Relaxed structures: amorphous Hf60Ba40 oxide

A learned potential made each cell by melting and quenching, and DFT then relaxed it at 0 K.

A cell of the glass, with its volume free (Ba16Hf23O62), relaxed in r2SCAN+rVV10:
101
Lattice="11.837 0 0 0 11.837 0 0 0 11.837" pbc="T T T"
Hf 2.663 1.632 0.021
O 10.234 8.393 0.003
O 5.203 11.167 0.241
O 6.986 2.141 0.372
O 0.949 2.451 0.627
O 6.914 8.516 0.641
Ba 2.161 9.109 0.856
Hf 8.971 1.912 1.036
Hf 11.739 4.016 1.359
Hf 8.621 5.129 1.364
O 4.027 1.652 1.606
O 5.501 4.572 1.708
Ba 3.086 5.513 1.656
O 9.301 0.207 1.899
Hf 5.926 2.595 2.063
O 10.374 5.547 2.097
Hf 4.786 11.494 2.133
Ba 0.094 0.463 2.281
O 10.532 2.648 2.28
O 7.976 3.438 2.33
O 4.435 7.657 2.335
O 7.465 6.324 2.574
Hf 6.353 8.245 2.566
Ba 10.313 8.214 2.579
O 3.009 10.78 2.662
O 1.082 4.289 2.892
O 0.301 9.862 2.929
O 6.138 0.838 3.005
O 5.827 10.08 3.066
O 1.93 7.86 3.501
Hf 5.911 5.188 3.668
O 8.038 8.701 3.755
Ba 8.143 11.371 3.944
O 5.651 3.254 4.022
O 3.947 5.402 4.124
Hf 1.843 10.049 4.179
Hf 3.705 7.481 4.366
Ba 2.865 2.737 4.518
Ba 9.618 3.482 4.548
O 5.83 7.293 4.468
O 1.457 0.223 4.577
Ba 0.404 6.068 4.815
O 9.804 6.985 5.018
O 3.573 9.353 5.027
O 7.4 5.208 5.139
Hf 7.871 7.209 5.144
O 10.446 11.562 5.44
O 8.306 1.577 5.676
O 2.713 6.843 6.098
O 1.13 9.942 6.25
Hf 0.439 0.161 6.35
Ba 5.352 10.393 6.294
O 1.342 4.266 6.366
O 11.15 2.04 6.52
O 4.007 3.504 6.649
Ba 6.6 3.258 6.665
O 7.507 8.378 6.738
Ba 10.302 9.145 6.662
Hf 9.443 0.754 7.072
O 0.081 7.274 7.102
Hf 3.057 5.187 7.23
O 4.601 0.621 7.333
O 1.807 1.387 7.353
Hf 1.707 8.292 7.489
O 8.25 11.002 7.679
Hf 0.555 3.024 7.821
O 3.71 8.713 7.946
O 11.073 11.469 7.94
Hf 3.838 2.144 8.245
O 4.761 5.747 8.233
O 8.904 2.136 8.526
Hf 7.506 9.316 8.554
O 2.35 3.775 8.754
O 11.041 4.263 8.769
O 2.243 6.462 8.804
O 5.561 2.828 8.986
O 5.792 10.347 9.129
O 9.099 8.176 9.155
O 0.956 9.063 9.159
Hf 4.307 7.398 9.324
Ba 2.922 10.861 9.315
O 0.005 1.907 9.543
Ba 11.278 6.75 9.581
O 6.306 7.839 9.757
Ba 6.91 0.823 9.922
O 3.393 1.332 10.048
Hf 10.181 2.801 9.954
Hf 2.314 4.954 10.419
Ba 11.059 10.999 10.401
O 7.87 9.978 10.558
Ba 5.903 4.629 10.71
O 3.958 8.881 10.811
O 3.772 6.196 10.949
O 9.513 1.197 11.077
Hf 8.488 8.053 11.116
Hf 5.804 9.58 11.053
O 3.293 3.63 11.471
O 8.201 6.073 11.501
O 0.815 5.292 11.686
O 9.787 3.758 11.831
O 1.785 11.613 11.825

A cell of the glass, with its volume free (Ba15Hf23O61), relaxed in r2SCAN+rVV10:
99
Lattice="11.69 0 0 0 11.69 0 0 0 11.69" pbc="T T T"
O 1.653 4.847 0.068
Ba 0.759 10.205 0.176
Ba 0.046 2.94 0.834
O 7.203 11.512 0.777
O 10.623 6.308 0.913
O 5.545 9.08 0.856
O 2.789 2.299 1.003
O 7.347 6.679 0.976
Ba 4.069 4.546 1.094
Hf 1.053 6.523 1.128
O 2.925 7.311 1.217
Hf 5.178 11.068 1.2
O 9.425 1.679 1.519
O 3.177 11.343 1.684
Hf 9.006 11.336 1.689
Hf 8.898 5.316 1.751
O 8.27 9.279 1.818
Hf 10.091 8.261 1.918
O 0.415 8.131 2.22
O 7.556 3.885 2.341
O 10.59 10.254 2.343
O 5.279 1.201 2.366
Hf 6.574 8.347 2.452
Hf 3.189 1.447 2.74
O 10.088 4.109 2.91
O 1.801 5.617 2.887
O 5.196 6.84 2.877
O 9.108 6.862 3.08
O 1.387 2.746 3.21
Hf 3.274 7.125 3.235
O 5.813 10.353 3.157
Hf 8.844 2.491 3.256
O 8.239 0.385 3.39
O 3.896 3.383 3.535
Hf 6.348 0.589 4.064
Ba 0.645 9.935 4.165
O 1.993 0.556 4.325
O 2.823 8.658 4.282
Hf 2.354 4.302 4.387
O 10.35 1.66 4.473
Ba 6.008 4.829 4.506
O 6.914 8.325 4.47
O 7.324 2.348 4.698
Hf 0.54 1.889 4.798
O 3.409 5.933 4.926
O 4.565 0.882 5.061
Ba 10.213 5.757 5.311
O 0.492 3.875 5.385
Ba 4.436 9.929 5.51
O 11.499 7.761 5.69
O 9.582 10.145 5.766
O 6.864 11.14 5.78
Hf 7.774 9.294 5.888
O 2.813 3.473 6.292
Ba 8.992 0.907 6.529
Hf 3.4 1.524 6.526
O 1.1 1.485 6.821
O 6.365 5.937 6.776
O 0.965 9.792 6.803
Ba 2.145 7.425 6.872
O 8.896 7.787 6.904
Hf 10.741 9.017 7.048
Hf 0.823 3.547 7.458
O 6.599 8.943 7.543
O 3.14 11.465 7.464
O 10.487 3.387 7.755
O 0.859 5.495 7.754
O 4.644 1.993 7.957
Hf 7.313 7.042 8.04
O 10.772 10.962 8.181
Hf 1.236 11.141 8.253
Ba 4.845 4.54 8.369
Ba 5.828 11.466 8.472
O 11.128 8.121 8.768
O 7.776 4.864 8.899
O 8.24 0.271 9.105
O 1.887 3.506 9.188
O 3.133 6.32 9.197
Hf 9.557 4.1 9.42
O 2.059 10.056 9.635
O 6.045 7.072 9.678
Hf 10.147 0.464 9.777
Hf 1.501 5.44 9.781
O 8.633 7.094 9.821
O 0.541 0.672 9.897
O 11.052 5.243 9.977
O 9.756 2.369 10.316
Ba 3.043 1.365 10.409
Hf 10.573 7.228 10.392
Ba 3.798 8.339 10.642
Hf 7.133 5.793 10.835
Ba 7.721 9.508 10.814
O 5.772 4.352 10.947
O 0.959 7.266 10.899
O 4.975 11.41 10.897
O 8.745 4.615 11.454
O 9.925 11.275 11.475
Ba 7.31 2.22 11.582
O 10.169 8.7 11.65

A cell of the glass, with its volume free (Ba16Hf23O62), relaxed in r2SCAN+rVV10:
101
Lattice="11.9694 0 0 0 11.9694 0 0 0 11.9694" pbc="T T T"
O 0.367 0.519 0.069
O 1.522 4.895 0.224
O 3.753 6.913 0.174
O 6.348 11.76 0.158
O 4.599 9.504 0.262
Ba 4.242 2.018 0.546
O 9.32 11.896 0.639
O 9.079 7.306 0.692
Hf 7.727 1.24 0.792
Ba 6.234 7.103 0.842
Hf 2.953 8.546 1.018
Ba 11.928 3.07 1.071
O 10.597 5.098 1.102
Hf 3.123 5.264 1.203
O 1.701 10.19 1.466
O 9.124 2.316 1.843
O 7.763 4.871 1.813
O 7.2 9.262 1.994
Hf 9.372 6.081 2.223
O 6.497 1.856 2.257
O 3.11 3.484 2.272
O 2.179 6.838 2.418
Ba 5.162 11.088 2.447
O 4.8 6.172 2.78
O 3.667 9.131 2.901
O 3.122 0.865 3.138
Ba 10.07 0.092 3.223
Hf 7.958 3.332 3.155
O 0.151 1.582 3.503
Hf 1.91 2.427 3.621
O 7.86 6.979 3.58
O 0.955 4.419 3.669
O 10.716 6.826 3.721
Hf 7.311 9.01 3.927
Hf 3.655 7.456 3.966
Ba 1.672 10.558 4.004
O 7.312 11.064 4.007
O 9.227 4.658 4.111
Hf 0.676 6.348 4.067
O 6.442 4.117 4.345
O 11.18 10.043 4.279
Ba 4.852 2.25 4.473
Hf 6.117 6.049 4.467
O 5.602 8.226 4.516
O 8.116 1.87 4.724
O 1.9 7.793 4.83
Hf 9.264 6.563 5.326
O 8.715 8.673 5.336
O 4.336 6.067 5.4
O 2.324 2.463 5.536
Ba 11.203 3.314 5.452
Hf 7.475 0.153 5.688
O 0.471 5.83 5.985
Hf 10.435 9.665 6.011
O 7.37 6.278 6.102
O 9.446 11.517 6.067
O 5.562 0.668 6.168
O 10.477 7.643 6.644
Ba 7.645 3.745 6.759
O 9.805 5.172 6.791
O 6.805 10.389 6.78
Ba 2.67 4.703 6.893
O 0.093 10.268 7.063
O 3.489 10.748 7.26
O 10.471 1.93 7.547
O 7.726 1.06 7.626
Ba 1.563 0.37 7.693
Hf 5.274 11.277 7.693
Hf 11.368 6.129 7.765
Ba 7.402 8.244 7.946
O 0.261 4.176 8.019
Hf 9.545 0.162 8.073
O 9.645 9.978 8.299
O 3.721 5.851 8.895
O 0.134 7.748 8.892
O 5.808 3.436 8.961
Hf 10.613 3.366 8.994
Ba 3.003 8.383 8.991
Hf 11.624 9.745 9.012
O 11.27 0.008 9.147
O 8.58 3.275 9.102
O 5.401 9.787 9.286
O 5.486 0.5 9.409
Hf 7.09 1.876 9.456
O 10.488 5.401 9.514
O 1.462 10.489 9.487
O 8.71 0.475 9.976
Hf 5.073 5.022 9.983
O 6.552 6.276 10.206
O 10.814 2.422 10.716
Hf 4.992 10.948 10.885
Hf 10.622 0.372 11.046
O 11.165 10.208 11.035
Ba 8.532 4.788 11.232
O 3.224 11.74 11.275
O 7.101 2.469 11.389
O 1.759 8.698 11.376
Ba 11.893 6.744 11.477
Hf 1.371 10.793 11.563
O 4.485 4.387 11.796
Ba 8.553 9.607 11.822

A cell of the glass, with its volume free (Ba15Hf23O61), relaxed in r2SCAN+rVV10:
99
Lattice="11.7494 0 0 0 11.7494 0 0 0 11.7494" pbc="T T T"
O 8.41 4.206 0.099
O 10.57 10.231 0.117
O 3.511 8.22 0.182
Hf 2.271 9.837 0.214
O 0.093 1.515 0.344
O 4.268 1.584 0.349
Hf 10.155 2.575 0.333
Hf 9.905 5.464 0.633
Hf 11.209 8.414 0.659
Hf 2.399 6.704 1.215
O 0.004 6.393 1.417
Hf 4.357 0.08 1.619
O 9.153 1.482 1.585
Ba 6.514 5.455 1.554
O 1.369 8.567 1.655
O 5.298 10.002 1.805
O 2.389 11.126 1.753
O 10.671 3.945 2.001
Ba 8.37 10.818 1.954
O 6.297 0.827 2.138
O 4.096 6.502 2.277
O 8.92 6.189 2.378
O 10.493 8.956 2.529
O 4.832 3.583 2.828
O 1.997 5.154 2.833
Hf 0.044 5.149 3.133
O 4.117 0.661 3.597
Hf 5.932 2.103 3.6
Hf 9.459 7.707 3.559
O 7.823 8.829 3.614
O 7.611 3.054 3.709
Hf 3.963 5.111 3.798
Ba 5.137 8.455 3.831
Ba 0.919 9.938 3.788
Ba 9.772 1.82 4.019
Ba 1.916 1.948 4.087
O 10.99 6.506 4.356
O 5.8 5.712 4.515
O 11.698 3.824 4.669
O 3.21 10.015 4.999
O 9.061 11.261 5.02
O 3.254 3.7 5.179
Ba 8.307 4.906 5.172
O 3.464 6.286 5.418
O 5.833 1.401 5.496
Hf 8.053 9.669 5.537
Hf 4.471 11.603 5.496
O 9.606 8.252 5.571
O 6.06 10.276 5.585
O 0.987 8.436 5.911
O 6.768 7.837 5.979
O 3.025 1.04 6.213
O 0.154 1.572 6.205
Hf 11.178 7.215 6.466
O 9.554 2.935 6.561
Hf 11.369 3.69 6.625
Hf 2.598 4.898 6.624
Hf 5.532 6.321 6.551
O 0.813 5.714 6.772
Hf 2.648 9.17 6.816
O 4.328 8.048 7.011
O 6.696 4.767 7.113
O 10.157 5.475 7.143
Ba 5.101 2.672 7.535
O 4.307 10.668 7.503
Ba 9.361 0.612 7.635
O 1.501 3.351 7.617
Hf 5.956 9.15 7.584
O 7.863 9.947 7.562
O 1.442 10.715 7.626
Hf 1.519 1.101 7.655
O 4.072 5.179 7.873
O 11.066 7.975 8.331
O 6.428 7.244 8.394
O 2.15 8.279 8.583
Ba 8.257 5.475 8.92
O 3.151 1.214 8.996
Hf 0.555 9.467 9.06
O 10.616 10.628 9.14
O 5.984 0.852 9.211
O 0.247 1.318 9.188
Hf 4.445 11.49 9.41
O 5.423 9.527 9.559
Ba 0.535 5.974 9.651
Ba 4.2 6.966 9.751
Ba 8.625 9.106 9.909
O 1.309 10.862 10.502
O 9.544 1.37 10.551
Hf 11.215 0.153 10.659
O 0.804 8.406 10.901
Ba 2.202 2.623 11.033
O 10.951 4.34 11.069
O 4.029 10.787 11.348
O 2.488 5.546 11.419
O 9.912 7.213 11.362
Ba 6.974 1.577 11.495
O 7.187 10.487 11.512
O 6.381 7.477 11.648
Hf 5.629 9.283 11.69
